Relaxed crystal structures

Li2Cu3Ge (R-3m), relaxed in r2SCAN:
{"group": "R-3m", "cell": {"a": 4.926, "c": 11.792}, "sites": [["Li", "6c", 0, 0, 0.3728], ["Cu", "9d", 0.5, 0, 0.5], ["Ge", "3a", 0, 0, 0]]}

Ni2Zn3Ge (Fd-3m), relaxed in r2SCAN:
{"group": "Fd-3m", "origin": 2, "cell": {"a": 10.756}, "sites": [["Ni", "32e", 0.2136, 0.2136, 0.2136], ["Zn", "48f", 0.441, 0.125, 0.125], ["Ge", "16c", 0, 0, 0]]}

Mg2Cu3Ge (P63/mmc), relaxed in r2SCAN:
{"group": "P6_3/mmc", "cell": {"a": 5.01, "c": 7.996}, "sites": [["Mg", "4f", "1/3", "2/3", 0.0629], ["Cu", "6h", 0.8294, 0.6588, 0.25], ["Ge", "2a", 0, 0, 0]]}

W2Al3Ge (P1), relaxed in r2SCAN:
{"group": "P1", "cell": {"a": 4.825, "b": 4.837, "c": 13.36, "alpha": 90.49, "beta": 90.79, "gamma": 60.06}, "sites": [["W", "1a", 0, 0, 0], ["W", "1a", -0.0056, 0.4479, 0.8399], ["W", "1a", 0.5428, 0.4457, 0.6688], ["W", "1a", 0.5663, 0.4425, 0.1713], ["W", "1a", 0.9561, 0.4428, 0.3359], ["W", "1a", 0.9639, 0.0157, 0.5039], ["Al", "1a", 0.211, 0.1132, 0.6698], ["Al", "1a", 0.2347, 0.1053, 0.1712], ["Al", "1a", 0.2865, 0.7807, 0.3365], ["Al", "1a", 0.3404, 0.3199, 0.0049], ["Al", "1a", 0.3028, 0.3365, 0.5026], ["Al", "1a", 0.334, 0.788, 0.835], ["Al", "1a", 0.6237, 0.1072, 0.3356], ["Al", "1a", 0.8746, 0.7775, 0.6705], ["Al", "1a", 0.8986, 0.7812, 0.1699], ["Ge", "1a", 0.6344, 0.6773, 0.5027], ["Ge", "1a", 0.6606, 0.1179, 0.8346], ["Ge", "1a", 0.6672, 0.6622, 0.0054]]}

Y2Rh3Ge (R-3m), relaxed in r2SCAN:
{"group": "R-3m", "cell": {"a": 5.571, "c": 11.824}, "sites": [["Y", "6c", 0, 0, 0.3705], ["Rh", "9d", 0.5, 0, 0.5], ["Ge", "3a", 0, 0, 0]]}

Ta2Co3Ge (P63/mmc), relaxed in r2SCAN:
{"group": "P6_3/mmc", "cell": {"a": 4.85, "c": 7.624}, "sites": [["Ta", "4f", "1/3", "2/3", 0.0603], ["Co", "6h", 0.8287, 0.6574, 0.25], ["Ge", "2a", 0, 0, 0]]}

Nb2Co3Ge (P63/mmc), relaxed in r2SCAN:
{"group": "P6_3/mmc", "cell": {"a": 4.839, "c": 8.08}, "sites": [["Nb", "4f", "1/3", "2/3", 0.0694], ["Co", "6h", 0.8268, 0.6536, 0.25], ["Ge", "2a", 0, 0, 0]]}

V3Re2Ge (P63/mmc), relaxed in r2SCAN:
{"group": "P6_3/mmc", "cell": {"a": 4.801, "c": 8.125}, "sites": [["Re", "4f", "1/3", "2/3", 0.0658], ["V", "6h", 0.8273, 0.6546, 0.25], ["Ge", "2a", 0, 0, 0]]}

Ta2Rh3Ge (P63/mmc), relaxed in r2SCAN:
{"group": "P6_3/mmc", "cell": {"a": 5.227, "c": 7.697}, "sites": [["Ta", "4f", "1/3", "2/3", 0.0665], ["Rh", "6h", 0.829, 0.658, 0.25], ["Ge", "2a", 0, 0, 0]]}
